Relaxed structures: Si0.5Ge0.5/Si0.6875Ge0.3125 on Si0.5Ge0.5(001)

Each layer is strained to the substrate's lattice, and an alloy is one quasirandom cell.

A superlattice of the two layers (Ge38Si58), relaxed in r2SCAN:
96
Lattice="7.8362 0 0 0 7.8362 0 0 0 32.9484" pbc="T T T"
Ge 3.907 0.023 0.714
Si 0.006 3.922 0.698
Si 3.914 3.897 0.693
Ge 0.013 7.832 0.709
Si 1.966 3.935 2.036
Si 5.872 3.897 2.025
Si 5.875 0.02 2.081
Si 1.963 7.818 2.103
Ge 1.979 1.977 3.433
Si 5.858 1.974 3.405
Si 1.986 5.859 3.413
Ge 5.852 5.861 3.416
Si 3.952 1.989 4.794
Ge 7.8 1.992 4.816
Ge 0.033 5.844 4.809
Si 3.89 5.846 4.796
Ge 3.92 0 6.149
Si 3.92 3.917 6.152
Si 7.835 3.919 6.216
Ge 7.835 7.834 6.217
Ge 1.979 0.031 7.623
Ge 1.977 3.887 7.564
Ge 5.86 3.95 7.565
Ge 5.858 7.804 7.625
Si 1.992 1.977 9.005
Ge 5.846 1.976 9.004
Ge 1.991 5.86 9.006
Si 5.844 5.858 9.005
Ge 0.031 1.99 10.384
Si 3.891 1.991 10.385
Si 3.948 5.845 10.386
Ge 7.802 5.846 10.385
Ge 3.922 0 11.74
Ge 7.832 0.001 11.8
Si 3.919 3.918 11.75
Si 7.835 3.917 11.798
Si 1.971 3.949 13.103
Si 5.865 3.886 13.109
Si 1.977 7.805 13.14
Si 5.858 0.031 13.158
Ge 1.989 1.965 14.467
Si 5.846 1.972 14.5
Si 1.987 5.869 14.481
Ge 5.848 5.863 14.482
Si 3.928 1.984 15.871
Ge 7.823 1.964 15.873
Ge 0.03 5.872 15.875
Si 3.89 5.851 15.863
Si 3.884 3.922 17.218
Ge 3.911 7.831 17.234
Si 0.005 0.002 17.251
Si 0.029 3.916 17.257
Si 1.965 3.932 18.605
Ge 5.867 3.918 18.578
Si 1.93 7.82 18.608
Si 5.905 7.834 18.584
Ge 5.877 1.928 19.997
Ge 1.959 1.953 19.987
Si 1.933 5.881 19.954
Ge 5.904 5.906 19.982
Si 3.916 1.919 21.375
Si 0.002 1.973 21.372
Si 0.03 5.862 21.351
Ge 3.886 5.918 21.353
Si 0.004 3.921 22.692
Ge 3.915 3.896 22.716
Ge 0.008 7.833 22.743
Si 3.911 0.022 22.769
Si 1.98 0.005 24.122
Si 5.857 0.001 24.118
Ge 1.925 3.914 24.117
Ge 5.912 3.92 24.112
Si 1.952 1.932 25.477
Si 5.884 1.936 25.481
Si 1.956 5.905 25.47
Si 5.88 5.902 25.475
Si 0.008 1.94 26.819
Si 3.91 1.975 26.801
Si 0.003 5.898 26.813
Si 3.915 5.863 26.795
Si 0.028 3.919 28.12
Si 3.889 3.923 28.139
Si 0.004 0.001 28.181
Ge 3.914 7.833 28.182
Si 5.906 0.007 29.529
Si 1.949 3.942 29.496
Ge 5.885 3.912 29.476
Si 1.929 7.815 29.548
Ge 5.885 1.947 30.928
Ge 1.951 1.974 30.893
Si 1.926 5.864 30.878
Ge 5.912 5.89 30.894
Si 0.012 1.985 32.302
Si 3.906 1.981 32.282
Si 0.026 5.851 32.28
Ge 3.892 5.855 32.258
